Relaxed structures from a DFT study of SiH2F2 adsorbed on Si-terminated C49-TiSi2(021) (axes a < c < b)

They can include metastable forms and reference structures, such as a clean host or a free molecule. Learned potentials proposed many of the starting structures, and made any amorphous part.

A slab (F2H2Si61Ti30), relaxed in rev-vdW-DF2 with the first 50 atoms held:
95
Lattice="11.7086 0 0 -1.6479 11.592 0 0 0 27.5" pbc="T T F"
Si 1.822 2.099 6
Si 10.859 4.418 6
Si 8.188 6.736 6
Si 5.517 9.055 6
Si 2.845 11.373 6
Si 8.806 2.053 6.371
Si 6.135 4.371 6.371
Si 3.464 6.689 6.371
Si 0.793 9.008 6.371
Si 9.83 11.326 6.371
Ti 7.108 0.096 7.026
Ti 4.437 2.414 7.026
Ti 1.766 4.732 7.026
Ti -0.906 7.051 7.026
Ti 8.132 9.369 7.026
Ti 11.299 2.226 7.299
Ti 8.627 4.544 7.299
Ti 5.956 6.863 7.299
Ti 3.285 9.181 7.299
Ti 0.614 11.499 7.299
Si 9.6 0.269 7.954
Si 6.929 2.587 7.954
Si 4.258 4.906 7.954
Si 1.586 7.224 7.954
Si -1.085 9.543 7.954
Si 4.876 0.222 8.325
Si 2.205 2.541 8.325
Si -0.466 4.859 8.325
Si 8.571 7.177 8.325
Si 5.9 9.496 8.325
Si 0.732 0.844 9.162
Si 9.77 3.162 9.162
Si 7.098 5.481 9.162
Si 4.427 7.799 9.162
Si 1.756 10.117 9.162
Si 7.717 0.797 9.533
Si 5.045 3.115 9.533
Si 2.374 5.434 9.533
Si -0.297 7.752 9.533
Si 8.74 10.07 9.533
Ti 3.347 1.158 10.188
Ti 0.676 3.477 10.188
Ti 9.713 5.795 10.188
Ti 7.042 8.114 10.188
Ti 4.371 10.432 10.188
Ti 10.209 0.97 10.46
Ti 7.538 3.289 10.46
Ti 4.866 5.607 10.46
Ti 2.195 7.926 10.46
Ti -0.476 10.244 10.46
Si 5.842 1.336 11.134
Si 3.175 3.656 11.135
Si 0.503 5.973 11.148
Si 9.538 8.295 11.132
Si 6.866 10.611 11.133
Si 1.149 1.324 11.509
Si 10.177 3.63 11.506
Si 7.516 5.959 11.506
Si 4.83 8.272 11.512
Si 2.167 10.585 11.514
Si 8.71 1.941 12.323
Si 6.045 4.265 12.32
Si 3.351 6.577 12.334
Si 0.696 8.88 12.331
Si 9.739 11.222 12.322
Si 3.928 1.824 12.812
Si 1.267 4.142 12.825
Si 10.286 6.476 12.818
Si 7.618 8.786 12.804
Si 4.947 11.097 12.808
Ti 11.255 2.163 13.329
Ti 8.574 4.493 13.329
Ti 5.923 6.808 13.318
Ti 0.565 11.453 13.328
Ti 3.233 9.123 13.355
Ti 6.463 2.047 13.61
Ti 3.804 4.369 13.618
Ti 10.152 9.014 13.612
Ti 7.485 11.321 13.611
Ti 1.113 6.678 13.709
Si -0.628 4.686 14.278
Si 4.8 0.133 14.37
Si 2.136 2.445 14.375
Si 8.473 7.098 14.361
Si 5.821 9.405 14.366
Si 8.883 2.137 14.64
Si 6.227 4.462 14.636
Si 3.615 6.809 14.636
Si 0.878 9.157 14.637
Si 9.91 11.426 14.639
H 1.417 6.511 15.566
Si 0.316 6.342 16.636
H 10.583 6.651 16.554
F 0.588 4.901 17.28
F 0.945 7.384 17.688

A slab (F2H2Si61Ti30), relaxed in rev-vdW-DF2 with the first 50 atoms held:
95
Lattice="11.7086 0 0 -1.6479 11.592 0 0 0 27.5" pbc="T T F"
Si 1.822 2.099 6
Si 10.859 4.418 6
Si 8.188 6.736 6
Si 5.517 9.055 6
Si 2.845 11.373 6
Si 8.806 2.053 6.371
Si 6.135 4.371 6.371
Si 3.464 6.689 6.371
Si 0.793 9.008 6.371
Si 9.83 11.326 6.371
Ti 7.108 0.096 7.026
Ti 4.437 2.414 7.026
Ti 1.766 4.732 7.026
Ti -0.906 7.051 7.026
Ti 8.132 9.369 7.026
Ti 11.299 2.226 7.299
Ti 8.627 4.544 7.299
Ti 5.956 6.863 7.299
Ti 3.285 9.181 7.299
Ti 0.614 11.499 7.299
Si 9.6 0.269 7.954
Si 6.929 2.587 7.954
Si 4.258 4.906 7.954
Si 1.586 7.224 7.954
Si -1.085 9.543 7.954
Si 4.876 0.222 8.325
Si 2.205 2.541 8.325
Si -0.466 4.859 8.325
Si 8.571 7.177 8.325
Si 5.9 9.496 8.325
Si 0.732 0.844 9.162
Si 9.77 3.162 9.162
Si 7.098 5.481 9.162
Si 4.427 7.799 9.162
Si 1.756 10.117 9.162
Si 7.717 0.797 9.533
Si 5.045 3.115 9.533
Si 2.374 5.434 9.533
Si -0.297 7.752 9.533
Si 8.74 10.07 9.533
Ti 3.347 1.158 10.188
Ti 0.676 3.477 10.188
Ti 9.713 5.795 10.188
Ti 7.042 8.114 10.188
Ti 4.371 10.432 10.188
Ti 10.209 0.97 10.46
Ti 7.538 3.289 10.46
Ti 4.866 5.607 10.46
Ti 2.195 7.926 10.46
Ti -0.476 10.244 10.46
Si 5.845 1.337 11.136
Si 3.173 3.655 11.135
Si 0.502 5.974 11.135
Si 9.538 8.294 11.135
Si 6.868 10.611 11.136
Si 1.149 1.323 11.516
Si 10.185 3.641 11.515
Si 7.514 5.96 11.516
Si 4.844 8.279 11.516
Si 2.172 10.598 11.516
Si 8.714 1.947 12.325
Si 6.044 4.266 12.326
Si 3.373 6.584 12.326
Si 0.701 8.903 12.326
Si 9.739 11.221 12.325
Si 3.926 1.824 12.811
Si 1.255 4.142 12.813
Si 10.29 6.464 12.81
Si 7.62 8.779 12.815
Si 4.948 11.098 12.813
Ti 11.251 2.171 13.335
Ti 8.58 4.487 13.337
Ti 5.908 6.807 13.338
Ti 3.237 9.126 13.337
Ti 0.564 11.445 13.339
Ti 6.46 2.048 13.615
Ti 3.79 4.366 13.614
Ti 1.119 6.686 13.611
Ti 10.156 9.003 13.616
Ti 7.485 11.322 13.616
Si 4.793 0.127 14.365
Si 2.127 2.441 14.364
Si -0.554 4.767 14.353
Si 8.489 7.08 14.367
Si 5.816 9.401 14.366
Si 8.887 2.143 14.642
Si 6.215 4.463 14.643
Si 3.543 6.78 14.643
Si 0.872 9.1 14.643
Si 9.907 11.42 14.643
F 11.213 2.421 17.278
H 1.206 4.261 17.385
H 10.482 4.776 17.72
Si -0.102 3.835 17.931
F 0.061 3.59 19.504

A slab (F2H2Si61Ti30), relaxed in rev-vdW-DF2 with the first 50 atoms held:
95
Lattice="11.7086 0 0 -1.6479 11.592 0 0 0 27.5" pbc="T T F"
Si 1.822 2.099 6
Si 10.859 4.418 6
Si 8.188 6.736 6
Si 5.517 9.055 6
Si 2.845 11.373 6
Si 8.806 2.053 6.371
Si 6.135 4.371 6.371
Si 3.464 6.689 6.371
Si 0.793 9.008 6.371
Si 9.83 11.326 6.371
Ti 7.108 0.096 7.026
Ti 4.437 2.414 7.026
Ti 1.766 4.732 7.026
Ti -0.906 7.051 7.026
Ti 8.132 9.369 7.026
Ti 11.299 2.226 7.299
Ti 8.627 4.544 7.299
Ti 5.956 6.863 7.299
Ti 3.285 9.181 7.299
Ti 0.614 11.499 7.299
Si 9.6 0.269 7.954
Si 6.929 2.587 7.954
Si 4.258 4.906 7.954
Si 1.586 7.224 7.954
Si -1.085 9.543 7.954
Si 4.876 0.222 8.325
Si 2.205 2.541 8.325
Si -0.466 4.859 8.325
Si 8.571 7.177 8.325
Si 5.9 9.496 8.325
Si 0.732 0.844 9.162
Si 9.77 3.162 9.162
Si 7.098 5.481 9.162
Si 4.427 7.799 9.162
Si 1.756 10.117 9.162
Si 7.717 0.797 9.533
Si 5.045 3.115 9.533
Si 2.374 5.434 9.533
Si -0.297 7.752 9.533
Si 8.74 10.07 9.533
Ti 3.347 1.158 10.188
Ti 0.676 3.477 10.188
Ti 9.713 5.795 10.188
Ti 7.042 8.114 10.188
Ti 4.371 10.432 10.188
Ti 10.209 0.97 10.46
Ti 7.538 3.289 10.46
Ti 4.866 5.607 10.46
Ti 2.195 7.926 10.46
Ti -0.476 10.244 10.46
Si 5.843 1.34 11.132
Si 3.171 3.655 11.133
Si 0.5 5.973 11.134
Si 9.542 8.292 11.135
Si 6.869 10.609 11.147
Si 1.135 1.317 11.512
Si 10.181 3.63 11.514
Si 7.515 5.96 11.509
Si 4.834 8.267 11.506
Si 2.174 10.596 11.506
Si 8.71 1.924 12.331
Si 6.044 4.266 12.322
Si 3.368 6.577 12.323
Si 0.703 8.901 12.32
Si 9.717 11.213 12.334
Si 3.924 1.83 12.804
Si 1.253 4.142 12.808
Si 10.294 6.461 12.812
Si 7.633 8.779 12.823
Si 4.944 11.113 12.818
Ti 8.579 4.498 13.328
Ti 5.913 6.8 13.329
Ti 3.232 9.13 13.33
Ti 0.58 11.445 13.318
Ti 11.247 2.167 13.355
Ti 6.458 2.058 13.613
Ti 3.791 4.366 13.611
Ti 1.12 6.684 13.61
Ti 10.17 9.006 13.618
Ti 7.479 11.315 13.708
Si 5.739 9.322 14.277
Si 4.778 0.143 14.362
Si 2.127 2.45 14.366
Si -0.542 4.77 14.37
Si 8.501 7.082 14.375
Si 8.893 2.202 14.637
Si 6.215 4.471 14.639
Si 3.54 6.774 14.64
Si 0.884 9.098 14.636
Si 9.981 11.446 14.636
H 7.787 11.151 15.561
H 5.238 11.283 16.546
Si 6.68 10.978 16.627
F 6.959 9.539 17.273
F 8.953 0.432 17.677

A slab (F2H2Si61Ti30), relaxed in rev-vdW-DF2 with the first 50 atoms held:
95
Lattice="11.7086 0 0 -1.6479 11.592 0 0 0 27.5" pbc="T T F"
Si 1.822 2.099 6
Si 10.859 4.418 6
Si 8.188 6.736 6
Si 5.517 9.055 6
Si 2.845 11.373 6
Si 8.806 2.053 6.371
Si 6.135 4.371 6.371
Si 3.464 6.689 6.371
Si 0.793 9.008 6.371
Si 9.83 11.326 6.371
Ti 7.108 0.096 7.026
Ti 4.437 2.414 7.026
Ti 1.766 4.732 7.026
Ti -0.906 7.051 7.026
Ti 8.132 9.369 7.026
Ti 11.299 2.226 7.299
Ti 8.627 4.544 7.299
Ti 5.956 6.863 7.299
Ti 3.285 9.181 7.299
Ti 0.614 11.499 7.299
Si 9.6 0.269 7.954
Si 6.929 2.587 7.954
Si 4.258 4.906 7.954
Si 1.586 7.224 7.954
Si -1.085 9.543 7.954
Si 4.876 0.222 8.325
Si 2.205 2.541 8.325
Si -0.466 4.859 8.325
Si 8.571 7.177 8.325
Si 5.9 9.496 8.325
Si 0.732 0.844 9.162
Si 9.77 3.162 9.162
Si 7.098 5.481 9.162
Si 4.427 7.799 9.162
Si 1.756 10.117 9.162
Si 7.717 0.797 9.533
Si 5.045 3.115 9.533
Si 2.374 5.434 9.533
Si -0.297 7.752 9.533
Si 8.74 10.07 9.533
Ti 3.347 1.158 10.188
Ti 0.676 3.477 10.188
Ti 9.713 5.795 10.188
Ti 7.042 8.114 10.188
Ti 4.371 10.432 10.188
Ti 10.209 0.97 10.46
Ti 7.538 3.289 10.46
Ti 4.866 5.607 10.46
Ti 2.195 7.926 10.46
Ti -0.476 10.244 10.46
Si 5.846 1.337 11.135
Si 3.173 3.656 11.135
Si 0.501 5.974 11.135
Si 9.538 8.293 11.135
Si 6.867 10.611 11.136
Si 1.148 1.323 11.515
Si 10.186 3.642 11.516
Si 7.515 5.96 11.516
Si 4.843 8.279 11.516
Si 2.172 10.597 11.516
Si 8.715 1.948 12.325
Si 6.045 4.266 12.326
Si 3.373 6.585 12.326
Si 0.701 8.903 12.326
Si 9.739 11.22 12.325
Si 3.928 1.824 12.81
Si 1.253 4.144 12.815
Si 10.291 6.463 12.81
Si 7.62 8.78 12.813
Si 4.948 11.098 12.815
Ti 11.251 2.171 13.335
Ti 8.58 4.488 13.339
Ti 5.908 6.807 13.337
Ti 3.237 9.125 13.338
Ti 0.564 11.444 13.337
Ti 6.461 2.048 13.616
Ti 3.791 4.367 13.611
Ti 1.118 6.685 13.614
Ti 10.156 9.003 13.615
Ti 7.485 11.322 13.616
Si 4.791 0.128 14.367
Si 2.127 2.441 14.354
Si -0.555 4.77 14.363
Si 8.488 7.082 14.365
Si 5.817 9.4 14.366
Si 8.888 2.142 14.643
Si 6.215 4.463 14.643
Si 3.543 6.78 14.643
Si 0.872 9.1 14.643
Si 9.908 11.419 14.642
F -0.221 2.268 17.27
H 1.382 4.195 17.356
H 2.199 1.86 17.764
Si 1.118 2.857 17.931
F 0.827 3.027 19.495

A slab (F2H2Si61Ti30), relaxed in rev-vdW-DF2 with the first 50 atoms held:
95
Lattice="11.7086 0 0 -1.6479 11.592 0 0 0 27.5" pbc="T T F"
Si 1.822 2.099 6
Si 10.859 4.418 6
Si 8.188 6.736 6
Si 5.517 9.055 6
Si 2.845 11.373 6
Si 8.806 2.053 6.371
Si 6.135 4.371 6.371
Si 3.464 6.689 6.371
Si 0.793 9.008 6.371
Si 9.83 11.326 6.371
Ti 7.108 0.096 7.026
Ti 4.437 2.414 7.026
Ti 1.766 4.732 7.026
Ti -0.906 7.051 7.026
Ti 8.132 9.369 7.026
Ti 11.299 2.226 7.299
Ti 8.627 4.544 7.299
Ti 5.956 6.863 7.299
Ti 3.285 9.181 7.299
Ti 0.614 11.499 7.299
Si 9.6 0.269 7.954
Si 6.929 2.587 7.954
Si 4.258 4.906 7.954
Si 1.586 7.224 7.954
Si -1.085 9.543 7.954
Si 4.876 0.222 8.325
Si 2.205 2.541 8.325
Si -0.466 4.859 8.325
Si 8.571 7.177 8.325
Si 5.9 9.496 8.325
Si 0.732 0.844 9.162
Si 9.77 3.162 9.162
Si 7.098 5.481 9.162
Si 4.427 7.799 9.162
Si 1.756 10.117 9.162
Si 7.717 0.797 9.533
Si 5.045 3.115 9.533
Si 2.374 5.434 9.533
Si -0.297 7.752 9.533
Si 8.74 10.07 9.533
Ti 3.347 1.158 10.188
Ti 0.676 3.477 10.188
Ti 9.713 5.795 10.188
Ti 7.042 8.114 10.188
Ti 4.371 10.432 10.188
Ti 10.209 0.97 10.46
Ti 7.538 3.289 10.46
Ti 4.866 5.607 10.46
Ti 2.195 7.926 10.46
Ti -0.476 10.244 10.46
Si 5.84 1.335 11.135
Si 3.184 3.65 11.125
Si 0.502 5.974 11.129
Si 9.531 8.303 11.124
Si 6.866 10.606 11.134
Si 1.149 1.315 11.511
Si 10.159 3.611 11.499
Si 7.505 5.959 11.511
Si 4.835 8.267 11.511
Si 2.162 10.588 11.511
Si 8.698 1.928 12.323
Si 6.036 4.264 12.322
Si 3.353 6.575 12.333
Si 0.695 8.882 12.333
Si 9.738 11.213 12.321
Si 3.922 1.817 12.812
Si 1.287 4.126 12.78
Si 10.269 6.492 12.78
Si 7.613 8.776 12.812
Si 4.953 11.103 12.798
Ti 11.262 2.156 13.343
Ti 8.563 4.499 13.343
Ti 5.896 6.807 13.34
Ti 3.242 9.132 13.331
Ti 0.567 11.432 13.34
Ti 6.455 2.049 13.611
Ti 3.795 4.358 13.607
Ti 10.147 9.008 13.607
Ti 7.486 11.316 13.611
Ti 1.097 6.66 13.685
Si -0.657 4.639 14.179
Si 4.805 0.126 14.362
Si 2.129 2.448 14.377
Si 8.49 7.089 14.377
Si 5.815 9.412 14.362
Si 8.866 2.122 14.642
Si 6.21 4.467 14.64
Si 3.552 6.824 14.644
Si 0.914 9.114 14.644
Si 9.914 11.414 14.64
H 0.256 5.693 15.104
Si 1.282 6.872 16.39
H 2.171 7.895 17.029
F 1.736 5.462 17.056
F -0.178 7.119 17.056
